Relaxed structures from a DFT study of N on O's site next to a vacancy of O in InGaZnO4 (P2/m)

They can include metastable forms and reference structures, such as a clean host or a free molecule. Learned potentials proposed many of the starting structures, and made any amorphous part.

A periodic cell (Ga24In24NO94Zn24, charge -1), relaxed in DD-r2SCAN (24.7% exact exchange):
167
Lattice="-9.4467 3.2725 -8.5453 -1.9887 -9.8174 8.5453 -7.7065 6.545 8.5453" pbc="T T T"
O -11.397 4.888 -5.416
O -8.555 3.268 -5.268
In -10.441 0.001 -4.271
In -7.579 1.639 -4.259
In -10.441 3.274 -4.263
O -6.593 -0.002 -3.283
O -12.333 3.275 -3.269
O -9.499 -1.633 -3.139
O -9.501 1.637 -3.148
Zn -12.377 0.013 -1.303
Zn -6.643 0.002 -1.313
Zn -12.367 3.3 -1.286
Zn -6.668 3.293 -1.293
Zn -12.293 6.548 -1.303
Ga -9.494 -1.632 -1.215
Ga -3.791 1.632 -1.238
Ga -9.498 1.66 -1.214
Ga -9.537 4.985 -1.235
Ga -15.207 8.172 -1.21
O -10.391 -3.28 -1.003
O -10.404 0.007 -1.021
O -4.678 -0.013 -1.022
O -10.392 3.301 -1.03
O -7.657 -1.64 -0.922
O -13.399 1.649 -0.928
O -7.66 1.635 -0.931
O -13.394 4.935 -0.918
O -9.444 -4.934 0.915
O -3.773 -1.652 0.937
O -9.473 -1.634 0.917
O -9.48 1.644 0.904
O -3.778 1.638 0.913
O -15.223 4.887 0.927
O -15.199 8.178 0.928
O -12.479 -3.272 1.017
O -6.735 -3.282 1.016
O -12.48 0.013 1.026
O -6.75 0.005 1.026
O -1.032 -0.008 1.022
O -12.48 3.274 1.016
O -6.749 3.283 1.026
O -9.47 4.876 1.081
O -12.509 6.537 1.149
Ga -7.595 -4.951 1.224
Ga -13.402 -1.625 1.189
Ga -7.637 -1.642 1.213
Ga -1.94 -1.646 1.226
Ga -13.392 1.648 1.212
Ga -7.65 1.647 1.226
Ga -13.386 4.912 1.233
Zn -10.497 -6.553 1.307
Zn -10.486 -3.29 1.261
Zn -4.769 -3.307 1.31
Zn -10.502 0.009 1.268
Zn -4.782 -0.009 1.298
Zn -10.51 3.277 1.305
Zn -16.217 6.539 1.308
O -13.4 -1.634 3.109
O -7.638 -1.641 3.142
O -13.392 1.651 3.145
O -7.644 -4.909 3.154
O -10.529 -3.289 3.226
O -1.936 -1.633 3.162
O -10.529 0.018 3.236
O -7.655 1.637 3.155
O -13.389 4.875 3.173
O -7.604 4.916 3.177
O -10.522 6.585 3.213
O -13.391 8.21 3.17
O -4.827 -3.273 3.284
O -4.827 0.002 3.276
O -10.565 3.245 3.287
O -16.259 3.27 3.296
O -4.827 3.271 3.272
O -16.257 6.544 3.286
In -12.443 -3.288 4.184
In -9.559 -1.636 4.207
In -12.441 0.014 4.19
In -9.567 4.917 4.185
In -12.421 6.546 4.2
In -6.705 -6.544 4.268
In -9.571 -4.906 4.272
In -3.854 -4.911 4.271
In -6.717 -3.275 4.291
In -15.291 -1.636 4.276
In -3.856 -1.634 4.274
In -6.716 0.004 4.279
In -15.289 1.631 4.296
In -9.574 1.634 4.287
In -3.859 1.637 4.277
In -12.432 3.268 4.304
In -6.71 3.276 4.279
In -15.285 4.905 4.285
O -14.309 -3.274 5.238
O -11.5 -1.633 5.236
O -8.6 -6.531 5.276
O -2.886 -6.527 5.302
O -8.62 -3.258 5.27
O -2.884 -3.27 5.275
O -14.293 -0.011 5.274
O -8.61 -0.013 5.262
O -14.32 3.264 5.294
O -8.609 3.286 5.254
O -5.774 -8.193 5.383
O -11.496 -4.888 5.356
O -5.773 -4.904 5.398
O -5.773 -1.635 5.388
O -17.182 1.637 5.427
O -11.501 1.603 5.394
O -5.775 1.638 5.393
O -11.475 4.925 5.365
Ga -11.528 -1.687 7.096
Zn -8.643 3.276 7.225
Zn -8.641 6.531 7.241
Zn -2.926 -6.541 7.263
Ga -5.801 -4.895 7.328
Zn -8.706 -3.235 7.278
Ga -5.79 -1.632 7.323
Zn -14.313 -0.042 7.266
Zn -8.665 -0.018 7.262
Ga -17.179 1.619 7.349
Ga -11.479 1.607 7.335
Ga -5.776 1.636 7.331
Zn -14.345 3.256 7.266
Ga -11.482 4.902 7.293
O -6.679 -6.548 7.508
O -6.715 -3.259 7.501
O -12.341 -0.055 7.548
O -18.109 -0.008 7.52
O -6.691 0.003 7.499
O -12.37 3.261 7.501
O -6.682 3.272 7.522
O -3.945 -8.189 7.621
O -9.684 -4.906 7.636
O -3.958 -4.897 7.637
O -15.37 -1.653 7.636
O -9.754 -1.603 7.588
O -15.338 1.6 7.637
O -9.648 1.645 7.609
O -9.661 4.9 7.638
N -12.389 -3.205 7.694
O -5.799 -4.88 9.449
O -5.777 -1.637 9.457
O -11.474 1.599 9.467
O -8.819 -3.201 9.573
O -14.367 -0.035 9.586
O -8.765 -0.02 9.576
O -8.742 3.264 9.591
Ga -3.933 -8.191 9.747
Zn -12.427 -3.188 9.727
Zn -6.779 -6.539 9.846
Ga -9.643 -4.882 9.779
Ga -15.343 -1.637 9.772
Ga -9.906 -1.582 9.813
Zn -12.281 -0.22 9.835
Ga -9.639 1.619 9.778
Zn -6.853 -3.239 9.852
Zn -6.817 -0.017 9.863
O -9.64 1.637 11.715
O -6.812 -3.268 11.83
O -9.626 -1.63 11.783
O -12.517 -0.003 11.825
In -8.697 -3.268 12.849
In -11.553 -1.636 12.839
In -8.699 -0.002 12.844
O -10.609 -3.297 13.821
O -7.746 -4.911 13.951

A periodic cell (Ga24In24NO94Zn24, charge +2, net moment 1 μB), relaxed in r2SCAN:
167
Lattice="-9.5138 3.2959 -8.5977 -2.0024 -9.8877 8.5977 -7.7605 6.5918 8.5977" pbc="T T T"
O -11.463 4.917 -5.443
O -8.568 3.299 -5.348
In -10.521 0.016 -4.349
In -10.511 3.288 -4.338
In -7.66 1.672 -4.229
O -6.675 0.014 -3.278
O -12.419 3.254 -3.31
O -9.586 -1.619 -3.205
O -9.593 1.653 -3.172
Zn -12.469 0.008 -1.37
Ga -9.575 -1.657 -1.265
Zn -6.704 -0.021 -1.298
Zn -12.475 3.271 -1.342
Zn -12.461 6.603 -1.315
Ga -15.319 8.257 -1.318
Ga -3.791 1.647 -1.173
Ga -9.587 1.653 -1.225
Zn -6.702 3.296 -1.231
Ga -9.584 4.94 -1.227
O -10.489 -3.31 -1.033
O -10.512 -0.009 -1.01
O -4.717 -0.007 -1.035
O -10.513 3.298 -1.019
O -7.726 -1.682 -0.941
O -13.474 1.623 -0.856
O -7.733 1.631 -0.937
O -13.463 4.929 -0.904
O -9.418 -4.955 0.799
O -15.173 8.265 0.795
O -6.817 -3.399 0.919
O -9.548 -1.679 0.901
O -3.793 -1.674 0.905
O -3.79 1.639 0.919
O -9.561 1.66 0.894
O -15.323 4.964 0.915
O -9.585 4.964 0.911
O -12.588 6.689 0.916
O -6.8 -0.032 0.997
O -0.992 0.002 1.017
O -6.799 3.284 1.013
O -12.558 -3.262 1.133
O -12.595 3.279 1.129
Ga -7.704 -1.689 1.188
Ga -1.933 -1.641 1.188
O -12.568 0.007 1.247
Zn -10.555 -0.012 1.213
Ga -7.713 1.624 1.2
Ga -13.474 4.966 1.198
Zn -16.314 6.635 1.242
Zn -10.525 -6.589 1.251
Zn -10.557 -3.327 1.258
Zn -4.818 -3.319 1.266
Ga -13.491 -1.636 1.275
Zn -4.821 -0.023 1.274
Ga -13.51 1.643 1.269
Zn -10.595 3.299 1.283
Ga -7.694 -4.95 1.447
O -7.668 -1.708 3.137
O -1.948 -1.644 3.133
O -7.71 1.611 3.141
O -7.741 4.938 3.13
O -13.455 5.021 3.133
O -10.488 -0.017 3.202
O -16.366 6.669 3.236
O -7.689 -4.974 3.284
O -10.592 -3.337 3.254
O -4.895 -3.31 3.252
O -13.581 -1.602 3.312
O -4.873 -0.025 3.253
O -13.587 1.593 3.305
O -16.409 3.35 3.271
O -10.622 3.282 3.265
O -4.877 3.257 3.293
O -10.66 6.611 3.265
O -13.453 8.283 3.285
In -12.382 -0.007 4.059
In -9.594 -1.68 4.246
In -3.88 -1.661 4.241
In -12.527 3.316 4.239
In -6.809 3.256 4.246
In -15.41 5.015 4.23
In -3.899 -4.929 4.269
In -12.513 -3.321 4.262
In -6.755 -0.022 4.286
In -9.618 1.64 4.28
In -3.888 1.589 4.27
In -9.656 4.944 4.265
In -9.656 -4.951 4.356
In -6.738 -3.286 4.377
In -15.503 1.804 4.438
In -12.511 6.586 4.374
In -6.749 -6.587 4.494
In -15.493 -1.792 4.465
O -2.942 -6.562 5.288
O -14.392 -3.409 5.292
O -8.662 -3.296 5.324
O -2.91 -3.292 5.273
O -11.562 -1.633 5.33
O -8.653 -0.028 5.297
O -11.593 1.606 5.331
O -17.505 1.692 5.337
O -8.686 3.286 5.287
O -14.399 3.418 5.261
O -8.687 -6.58 5.383
O -11.572 -4.965 5.422
O -5.779 -1.639 5.437
O -5.814 1.631 5.419
O -11.561 4.926 5.413
O -5.785 -8.255 5.482
O -5.771 -4.919 5.481
O -15.457 -1.564 7.012
O -15.462 1.564 7.007
Zn -2.947 -6.557 7.26
Zn -8.675 -3.3 7.307
Ga -11.566 -1.669 7.294
Zn -8.706 -0.009 7.278
Ga -17.327 1.642 7.275
Ga -11.57 1.656 7.291
Zn -14.456 3.274 7.254
Zn -8.688 3.312 7.265
Zn -8.699 6.61 7.26
Ga -5.799 -4.92 7.43
Ga -5.81 -1.651 7.383
N -12.532 -0.007 7.374
Ga -5.81 1.645 7.355
Ga -11.561 4.939 7.357
O -12.481 -3.295 7.528
O -18.237 0.006 7.54
Zn -14.454 0.002 7.501
O -12.477 3.291 7.531
O -6.705 -6.576 7.574
O -6.717 -3.286 7.565
O -6.72 -0.007 7.584
O -9.73 1.662 7.633
O -6.703 3.313 7.56
O -3.929 -8.206 7.706
O -9.731 -4.921 7.703
O -9.728 -1.677 7.679
O -9.712 4.962 7.66
O -3.942 -4.911 7.754
O -11.599 -1.606 9.487
O -11.59 1.599 9.484
O -5.823 -4.926 9.574
O -5.833 -1.66 9.577
O -14.599 0.001 9.559
O -8.811 0.009 9.593
O -8.785 3.298 9.588
O -8.752 -3.287 9.704
Ga -3.929 -8.24 9.817
Ga -9.724 -4.937 9.8
Ga -9.727 -1.641 9.782
Ga -9.721 1.657 9.764
Zn -6.825 -6.604 9.916
Zn -12.592 -3.272 9.885
Zn -6.836 0.02 9.881
Ga -15.456 -1.64 10.048
Zn -12.569 -0.002 9.995
Zn -6.797 -3.289 10.062
O -9.763 -1.633 11.719
O -9.751 1.681 11.714
O -12.691 0.002 11.921
O -6.687 -3.296 12.128
In -8.811 -3.29 12.829
In -8.828 0.05 12.822
In -11.659 -1.648 12.89
O -7.985 -4.967 13.943
O -10.699 -3.294 13.88

A periodic cell (Ga24In24NO94Zn24, charge +1), relaxed in r2SCAN:
167
Lattice="-9.5138 3.2959 -8.5977 -2.0024 -9.8877 8.5977 -7.7605 6.5918 8.5977" pbc="T T T"
O -11.47 4.968 -5.428
O -8.578 3.285 -5.277
In -10.513 3.309 -4.35
In -10.511 -0.019 -4.334
In -7.627 1.647 -4.243
O -12.421 3.285 -3.345
O -9.569 -1.652 -3.166
O -6.616 -0.007 -3.246
O -9.616 1.649 -3.208
Zn -12.461 3.295 -1.352
Zn -12.462 0.001 -1.335
Zn -6.723 0 -1.282
Ga -9.597 1.651 -1.256
Zn -6.698 3.301 -1.287
Zn -12.457 6.59 -1.322
Ga -9.592 -1.647 -1.227
Ga -3.787 1.638 -1.191
Ga -9.572 4.946 -1.243
Ga -15.329 8.226 -1.229
O -10.497 0.004 -1.052
O -10.481 -3.303 -1.026
O -13.474 1.653 -0.957
O -7.749 1.657 -0.957
O -10.497 3.303 -1.047
O -7.739 -1.651 -0.904
O -13.47 4.938 -0.943
O -4.718 -0.075 -0.813
O -9.56 -4.931 0.927
O -9.594 -1.629 0.928
O -9.589 1.652 0.911
O -3.771 1.704 0.927
O -15.294 4.906 0.905
O -9.554 4.934 0.928
O -15.301 8.22 0.931
O -12.547 -3.267 1.028
O -6.856 -3.303 1.038
O -12.556 0.01 1.023
O -6.871 0.029 1.024
O -12.554 3.284 1.04
O -6.798 3.293 1.006
O -12.548 6.578 1.047
Ga -7.731 -4.971 1.239
Ga -1.676 -1.66 1.206
Ga -13.464 -1.631 1.236
Ga -7.754 -1.641 1.227
O -0.918 0.072 1.152
Ga -13.469 1.645 1.226
Ga -7.763 1.684 1.24
Ga -13.455 4.928 1.213
Zn -10.494 -6.59 1.339
Zn -4.937 -3.507 1.279
Zn -10.583 -3.289 1.317
Zn -10.599 0.015 1.331
Zn -4.948 0.215 1.273
Zn -10.588 3.299 1.293
Zn -16.233 6.547 1.356
O -2.016 -1.659 3.061
O -7.703 -4.955 3.178
O -4.84 -3.275 3.19
O -13.466 -1.634 3.177
O -7.719 -1.641 3.161
O -4.845 -0.038 3.178
O -13.477 1.638 3.178
O -7.722 1.664 3.177
O -13.484 4.939 3.166
O -7.696 4.937 3.164
O -13.467 8.248 3.179
O -10.614 -3.29 3.297
O -10.629 0.027 3.317
O -16.356 3.295 3.317
O -10.615 3.287 3.284
O -4.868 3.294 3.277
O -16.33 6.591 3.337
O -10.609 6.597 3.282
In -12.53 3.285 4.245
In -9.623 4.939 4.247
In -12.526 6.596 4.24
In -6.756 -6.601 4.328
In -3.872 -4.958 4.285
In -9.635 -4.937 4.32
In -12.518 -3.282 4.305
In -6.763 -3.294 4.272
In -3.887 -1.653 4.276
In -15.395 -1.647 4.294
In -9.647 -1.639 4.311
In -12.522 0.01 4.331
In -6.766 -0.001 4.274
In -15.397 1.642 4.326
In -9.645 1.66 4.339
In -3.876 1.651 4.265
In -6.761 3.295 4.323
In -15.387 4.935 4.349
O -8.646 -6.585 5.332
O -2.908 -6.603 5.322
O -14.426 -3.297 5.3
O -8.653 -3.286 5.304
O -2.908 -3.291 5.264
O -14.42 -0.003 5.324
O -8.658 0.006 5.311
O -14.386 3.29 5.347
O -8.674 3.317 5.331
O -11.576 -4.943 5.417
O -5.791 -4.924 5.397
O -11.571 -1.638 5.438
O -5.798 -1.65 5.377
O -17.326 1.637 5.438
O -5.788 1.616 5.387
O -11.592 4.941 5.38
O -5.824 -8.296 5.476
O -11.586 1.703 5.483
Ga -11.551 4.94 7.231
Zn -2.943 -6.599 7.304
Zn -8.696 -3.288 7.288
Ga -5.806 -1.648 7.343
Zn -14.457 -0.008 7.302
Zn -8.689 0.001 7.297
Ga -5.811 1.64 7.35
Zn -14.481 3.292 7.313
Zn -8.745 3.37 7.327
Zn -8.751 6.495 7.326
Ga -5.802 -4.934 7.354
Ga -11.563 -1.645 7.38
Ga -17.344 1.631 7.377
Ga -11.547 1.655 7.415
O -6.717 -3.29 7.536
O -6.715 -0.008 7.532
O -6.728 3.281 7.532
O -6.709 -6.59 7.558
O -12.485 -3.294 7.57
O -18.254 -0.02 7.566
O -12.477 0.01 7.584
O -3.94 -8.264 7.705
O -9.727 -4.933 7.668
O -3.958 -4.939 7.655
O -15.477 -1.657 7.685
O -9.715 -1.643 7.673
O -15.486 1.634 7.683
O -9.697 1.654 7.711
O -12.478 3.364 7.789
N -9.843 4.931 7.944
O -5.794 -4.919 9.511
O -11.543 -1.666 9.522
O -5.794 -1.65 9.508
O -11.52 1.591 9.546
O -8.784 -3.302 9.623
O -14.546 -0.007 9.635
O -8.765 -0.033 9.644
O -8.658 3.207 9.75
Ga -3.909 -8.221 9.827
Ga -9.708 -4.939 9.816
Ga -15.456 -1.659 9.825
Ga -9.697 -1.663 9.842
Ga -9.655 1.618 9.839
Zn -6.824 -6.537 9.903
Zn -12.573 -3.306 9.89
Zn -6.816 -3.282 9.916
Zn -12.575 -0.053 9.926
Zn -6.801 -0.016 9.932
O -9.715 -1.666 11.788
O -9.712 1.615 11.783
O -6.86 -3.292 11.895
O -12.624 -0.026 11.907
In -8.762 -3.306 12.917
In -11.637 -1.668 12.935
In -8.758 -0.018 12.915
O -10.676 -3.333 13.93
O -7.802 -4.952 14.021

A periodic cell (Ga24In24NO94Zn24, charge -1), relaxed in r2SCAN:
167
Lattice="-9.5138 3.2959 -8.5977 -2.0024 -9.8877 8.5977 -7.7605 6.5918 8.5977" pbc="T T T"
O -11.479 4.921 -5.453
O -8.617 3.293 -5.305
In -10.515 0.002 -4.298
In -7.633 1.651 -4.284
In -10.515 3.299 -4.284
O -6.639 -0.002 -3.297
O -12.422 3.299 -3.281
O -9.566 -1.644 -3.155
O -9.568 1.649 -3.163
Zn -12.465 0.014 -1.309
Zn -6.691 0.002 -1.319
Zn -12.455 3.325 -1.291
Zn -6.716 3.317 -1.298
Zn -12.372 6.595 -1.307
Ga -9.563 -1.644 -1.218
Ga -3.82 1.643 -1.242
Ga -9.566 1.673 -1.217
Ga -9.606 5.023 -1.224
Ga -15.315 8.23 -1.214
O -10.469 -3.304 -1.003
O -10.484 0.008 -1.021
O -4.717 -0.013 -1.022
O -10.472 3.326 -1.032
O -7.708 -1.652 -0.925
O -7.712 1.647 -0.933
O -13.491 1.661 -0.931
O -13.484 4.975 -0.921
O -9.514 -4.971 0.918
O -3.802 -1.664 0.938
O -9.543 -1.646 0.921
O -3.808 1.649 0.915
O -9.55 1.658 0.908
O -15.333 4.921 0.929
O -15.309 8.236 0.931
O -12.562 -3.295 1.018
O -6.777 -3.307 1.015
O -12.564 0.013 1.029
O -6.792 0.005 1.027
O -1.033 -0.008 1.02
O -12.562 3.299 1.016
O -6.792 3.306 1.027
O -9.541 4.913 1.069
Ga -7.648 -4.988 1.229
Ga -7.689 -1.654 1.215
Ga -1.952 -1.658 1.231
Ga -13.496 -1.637 1.192
Ga -13.485 1.661 1.215
Ga -7.703 1.658 1.229
Ga -13.479 4.948 1.237
O -12.591 6.583 1.157
Zn -10.571 -6.6 1.314
Zn -10.56 -3.315 1.265
Zn -4.8 -3.333 1.314
Zn -10.575 0.01 1.271
Zn -4.815 -0.009 1.303
Zn -10.584 3.302 1.312
Zn -16.331 6.585 1.313
O -13.497 -1.646 3.124
O -7.699 -4.944 3.171
O -10.602 -3.314 3.238
O -7.691 -1.653 3.158
O -1.95 -1.643 3.178
O -10.603 0.02 3.248
O -7.71 1.648 3.172
O -13.487 1.665 3.161
O -13.484 4.908 3.19
O -7.662 4.951 3.191
O -10.59 6.636 3.219
O -13.486 8.27 3.185
O -4.861 -3.297 3.296
O -4.861 0.002 3.289
O -16.374 3.294 3.309
O -10.639 3.269 3.301
O -4.86 3.294 3.285
O -16.371 6.591 3.299
In -12.531 -3.313 4.205
In -9.625 -1.648 4.228
In -12.529 0.014 4.211
In -9.635 4.951 4.216
In -12.509 6.593 4.221
In -6.751 -6.591 4.292
In -9.64 -4.941 4.303
In -3.881 -4.946 4.295
In -6.765 -3.298 4.317
In -15.399 -1.648 4.304
In -3.883 -1.645 4.299
In -6.763 0.004 4.306
In -15.397 1.643 4.323
In -9.642 1.645 4.314
In -3.887 1.649 4.304
In -12.519 3.291 4.333
In -6.758 3.299 4.304
In -15.393 4.94 4.313
O -8.66 -6.578 5.315
O -2.906 -6.572 5.342
O -14.408 -3.298 5.279
O -8.682 -3.278 5.311
O -2.905 -3.293 5.313
O -11.581 -1.645 5.268
O -14.391 -0.011 5.315
O -8.672 -0.016 5.303
O -14.422 3.287 5.335
O -8.67 3.309 5.293
O -5.814 -8.254 5.417
O -11.579 -4.917 5.399
O -5.812 -4.941 5.433
O -5.812 -1.647 5.424
O -11.583 1.611 5.432
O -5.815 1.65 5.429
O -11.555 4.963 5.4
O -17.304 1.649 5.462
Ga -11.613 -1.7 7.137
Zn -2.947 -6.587 7.311
Zn -8.768 -3.255 7.326
Zn -14.414 -0.045 7.314
Zn -8.727 -0.02 7.311
Zn -14.446 3.278 7.315
Zn -8.703 3.298 7.274
Ga -11.564 4.937 7.343
Zn -8.702 6.577 7.29
Ga -5.844 -4.93 7.376
Ga -5.832 -1.643 7.371
Ga -17.301 1.63 7.398
Ga -11.561 1.617 7.385
Ga -5.816 1.648 7.38
O -6.743 0.003 7.549
O -6.731 -6.595 7.558
O -6.768 -3.281 7.551
O -9.829 -1.613 7.649
O -12.43 -0.061 7.61
O -18.241 -0.009 7.57
O -12.461 3.283 7.552
O -6.734 3.295 7.573
O -3.97 -8.247 7.669
O -9.747 -4.939 7.684
O -3.983 -4.931 7.685
O -15.475 -1.668 7.684
O -15.442 1.61 7.686
O -9.713 1.656 7.659
O -9.726 4.935 7.686
N -12.479 -3.22 7.759
O -5.843 -4.914 9.504
O -5.82 -1.648 9.513
O -11.558 1.607 9.523
O -8.876 -3.224 9.626
O -14.462 -0.037 9.639
O -8.82 -0.02 9.628
O -8.798 3.288 9.645
Ga -3.959 -8.25 9.803
Ga -9.71 -4.918 9.834
Zn -12.51 -3.196 9.79
Ga -15.45 -1.65 9.827
Ga -9.706 1.631 9.833
Zn -6.826 -6.586 9.903
Zn -6.901 -3.263 9.909
Ga -9.975 -1.592 9.865
Zn -12.366 -0.232 9.888
Zn -6.864 -0.017 9.921
O -9.7 -1.642 11.848
O -9.708 1.649 11.783
O -6.86 -3.292 11.895
O -12.601 -0.008 11.885
In -8.758 -3.291 12.927
In -11.634 -1.647 12.924
In -8.76 -0.002 12.922
O -10.683 -3.322 13.913
O -7.801 -4.947 14.038
